Relaxed structures: Fm-3m K2Te(110) on P-43m Cu3NbSe4(110)

3 cells of K2Te(110) on 3 of Cu3NbSe4(110), with [1-1-2] along [1-11]; the film is strained by −2.2% and −2.2% in the plane and +1.9% along its normal. The learned potential PET-MAD placed the film on the substrate, for up to three pairs of terminations. DFT then relaxed up to 6 Å on each side of the interface, with the rest of the substrate held and the rest of the film rigid, and the same atoms of each slab alone.

The interface (54 Cu, 42 K, 18 Nb, 72 Se and 21 Te atoms), relaxed in r2SCAN+rVV10:
207
Lattice="5.6223 7.9511 0 -11.2445 7.9511 0 0 0 57.6" pbc="T T F"
Se -6.949 8.188 6.94
Se -1.326 8.188 6.94
Se 4.296 8.188 6.94
Cu -2.569 2.118 7.434
Cu -8.191 10.069 7.434
Cu -2.569 10.069 7.434
Se -4.226 5.998 8.911
Se 1.396 5.998 8.911
Nb -8.432 7.944 8.91
Nb -2.81 7.944 8.91
Nb 2.812 7.944 8.91
Se -4.226 13.949 8.911
Cu 0.006 0.035 8.958
Se 1.383 2.058 9.049
Cu -5.616 7.986 8.958
Cu 0.006 7.986 8.958
Se -4.239 10.009 9.049
Se 1.383 10.009 9.049
Se -1.397 3.978 10.925
Cu -2.863 5.951 10.907
Cu 2.759 5.951 10.907
Se -7.037 7.911 10.924
Se -1.414 7.911 10.924
Se 4.208 7.911 10.924
Se -7.019 11.929 10.925
Se -1.397 11.929 10.925
Cu -2.863 13.902 10.907
Cu -2.77 1.96 10.97
Cu -8.393 9.911 10.97
Cu -2.77 9.911 10.97
Se 1.397 1.975 12.922
Cu -5.622 3.976 12.922
Nb -2.811 3.975 12.922
Cu 0 3.975 12.922
Nb 2.811 3.975 12.922
Se -4.225 5.976 12.922
Se 1.397 5.976 12.922
Se -4.225 9.926 12.922
Se 1.397 9.926 12.922
Cu -5.622 11.927 12.922
Nb -2.811 11.927 12.922
Se -4.225 13.927 12.922
Cu -2.811 1.988 14.91
Se -1.397 3.975 14.922
Cu -8.433 5.963 14.91
Cu -2.811 5.963 14.91
Cu 2.811 5.963 14.91
Se -7.019 7.951 14.897
Se -1.397 7.951 14.897
Se 4.225 7.951 14.897
Cu -8.433 9.939 14.91
Cu -2.811 9.939 14.91
Se -7.019 11.927 14.922
Se -1.397 11.927 14.922
Cu 0 0 16.897
Se 1.397 2 16.897
Se -4.226 5.951 16.897
Se 1.397 5.951 16.897
Nb -8.433 7.951 16.897
Cu -5.622 7.951 16.897
Nb -2.811 7.951 16.897
Cu 0 7.951 16.897
Nb 2.811 7.951 16.897
Se -4.226 9.951 16.897
Se 1.397 9.951 16.897
Se -4.226 13.902 16.897
Cu -2.811 1.988 18.885
Se -1.397 3.975 18.873
Cu -8.433 5.963 18.885
Cu -2.811 5.963 18.885
Cu 2.811 5.963 18.885
Se -7.019 7.951 18.898
Se -1.397 7.951 18.898
Se 4.225 7.951 18.898
Cu -8.433 9.939 18.885
Cu -2.811 9.939 18.885
Se -7.019 11.927 18.873
Se -1.397 11.927 18.873
Se 1.397 1.975 20.873
Cu -5.622 3.976 20.873
Nb -2.811 3.975 20.873
Cu 0 3.975 20.873
Nb 2.811 3.976 20.873
Se -4.225 5.976 20.873
Se 1.397 5.976 20.873
Se -4.225 9.926 20.873
Se 1.397 9.926 20.873
Cu -5.622 11.927 20.873
Nb -2.811 11.927 20.873
Se -4.225 13.927 20.873
Se -7.019 7.951 22.848
Se -1.397 7.951 22.848
Se 4.225 7.951 22.848
Cu -2.811 1.988 22.861
Se -1.397 3.975 22.873
Cu -8.433 5.963 22.861
Cu -2.811 5.963 22.861
Cu 2.811 5.963 22.861
Cu -8.433 9.939 22.861
Cu -2.811 9.939 22.861
Se -7.019 11.927 22.873
Se -1.397 11.927 22.873
Cu 0 0 24.848
Se 1.397 2 24.848
Se -4.226 5.951 24.848
Se 1.397 5.951 24.848
Nb -8.433 7.951 24.848
Cu -5.622 7.951 24.848
Nb -2.811 7.951 24.848
Cu 0 7.951 24.848
Nb 2.811 7.951 24.848
Se -4.226 9.951 24.848
Se 1.397 9.951 24.848
Se -4.226 13.902 24.848
Se -7.062 11.934 26.727
Cu -2.799 2.022 26.793
Se -1.391 4.005 26.805
Cu -8.377 5.928 26.788
Cu 2.799 5.991 26.849
Se -1.398 7.949 26.849
Se -7.01 7.953 26.844
Se 4.225 7.972 26.845
Cu -8.457 9.93 26.837
Cu -2.814 9.937 26.839
Se -1.374 11.908 26.826
Cu -2.822 5.966 26.892
Cu -5.601 11.89 28.644
Se -4.283 13.965 28.646
Se 1.363 9.963 28.732
Nb -2.752 3.914 28.849
Cu -5.606 4.05 28.831
Cu 0.061 3.977 28.75
Se -9.793 9.943 28.849
Se -4.204 9.935 28.81
Nb -8.404 11.937 28.792
Nb -2.836 11.915 28.798
Se 1.447 6.021 28.89
Se -4.124 5.96 29.016
Cu -8.193 6.175 30.19
Se -6.911 11.957 30.665
Se -1.27 3.866 30.769
Cu 2.926 5.936 30.783
Se -1.429 12.193 30.825
Cu -3.338 5.08 31.186
K 0.717 9.483 31.899
K 2.008 3.454 32.93
Te 3.014 7.056 33.017
K -3.328 8.122 33.002
K -5.299 12.963 33.18
K -7.049 6.48 33.425
K -1.739 2.363 33.525
Te -4.183 4.728 33.469
Te -6.284 9.688 33.479
K 1.242 6.455 35.931
Te -1.501 8.489 36.025
Te 0.302 3.078 36.102
K 4.945 7.65 36.101
K -0.548 11.709 36.1
Te -3.459 13.684 36.091
K -8.14 9.08 36.23
K -4.378 10.355 36.208
K -2.395 5.24 36.295
K -1.547 2.456 39.035
K 2.144 3.762 39.035
Te -4.386 4.433 39.036
K -7.226 6.413 39.035
Te 3.111 7.083 39.036
K -3.421 7.756 39.035
K 0.27 9.063 39.035
Te -6.26 9.734 39.036
K -5.295 13.057 39.035
Te 0.299 3.108 41.966
K -2.541 5.088 41.964
K 1.264 6.431 41.965
K 4.955 7.738 41.964
Te -1.575 8.409 41.966
K -8.106 9.082 41.965
K -4.415 10.388 41.964
K -0.61 11.732 41.965
Te -3.449 13.709 41.966
K -1.547 2.456 44.895
K 2.144 3.762 44.894
Te -4.386 4.433 44.896
K -7.226 6.413 44.894
Te 3.111 7.083 44.896
K -3.421 7.756 44.895
K 0.27 9.063 44.894
Te -6.26 9.734 44.896
K -5.295 13.057 44.895
K -2.546 5.085 47.778
K 1.266 6.43 47.774
K 4.951 7.736 47.778
K -8.105 9.081 47.774
K -4.42 10.386 47.778
K -0.608 11.731 47.774
Te 0.294 3.108 47.873
Te -1.58 8.408 47.873
Te -3.454 13.709 47.873
Te -4.397 4.426 50.604
Te 3.099 7.077 50.604
Te -6.272 9.727 50.604
K -1.685 2.406 50.672
K 2.26 3.805 50.683
K -7.11 6.456 50.683
K -3.559 7.707 50.672
K 0.386 9.106 50.683
K -5.433 13.008 50.672

The strained slab of Fm-3m K2Te(110) alone (42 K and 21 Te atoms), relaxed in r2SCAN+rVV10:
63
Lattice="5.6223 7.9511 0 -11.2445 7.9511 0 0 0 30.72" pbc="T T F"
K 2.269 3.806 6.647
K -7.098 6.466 6.649
K 0.384 9.112 6.646
K -1.697 2.403 6.658
Te -4.396 4.433 6.714
Te 3.092 7.078 6.716
K -3.556 7.707 6.652
Te -6.262 9.732 6.714
K -5.44 13.013 6.653
Te 0.294 3.106 9.46
K -2.54 5.087 9.546
K 1.258 6.428 9.549
K 4.954 7.738 9.544
Te -1.58 8.408 9.461
K -8.108 9.084 9.545
K -4.412 10.392 9.547
K -0.613 11.732 9.547
Te -3.452 13.713 9.459
K -1.548 2.458 12.427
K 2.143 3.764 12.426
Te -4.387 4.435 12.428
K -7.227 6.415 12.426
Te 3.11 7.085 12.428
K -3.422 7.758 12.427
K 0.269 9.065 12.426
Te -6.261 9.736 12.428
K -5.296 13.059 12.427
Te 0.298 3.11 15.357
K -2.542 5.09 15.355
K 1.263 6.433 15.356
K 4.954 7.74 15.355
Te -1.576 8.411 15.357
K -8.107 9.084 15.356
K -4.416 10.39 15.355
K -0.611 11.734 15.356
Te -3.45 13.711 15.357
K -1.548 2.458 18.286
K 2.143 3.764 18.285
Te -4.387 4.435 18.287
K -7.227 6.415 18.285
Te 3.11 7.085 18.287
K -3.422 7.758 18.286
K 0.269 9.065 18.285
Te -6.261 9.736 18.287
K -5.296 13.059 18.286
K -2.547 5.087 21.169
K 1.265 6.432 21.165
K 4.95 7.738 21.169
K -8.106 9.083 21.165
K -4.421 10.388 21.169
K -0.609 11.733 21.165
Te 0.293 3.11 21.264
Te -1.581 8.41 21.264
Te -3.455 13.711 21.264
Te -4.399 4.428 23.995
Te 3.098 7.079 23.995
Te -6.273 9.729 23.995
K -1.686 2.409 24.064
K 2.259 3.807 24.074
K -7.111 6.458 24.074
K -3.56 7.709 24.064
K 0.385 9.108 24.074
K -5.434 13.01 24.064
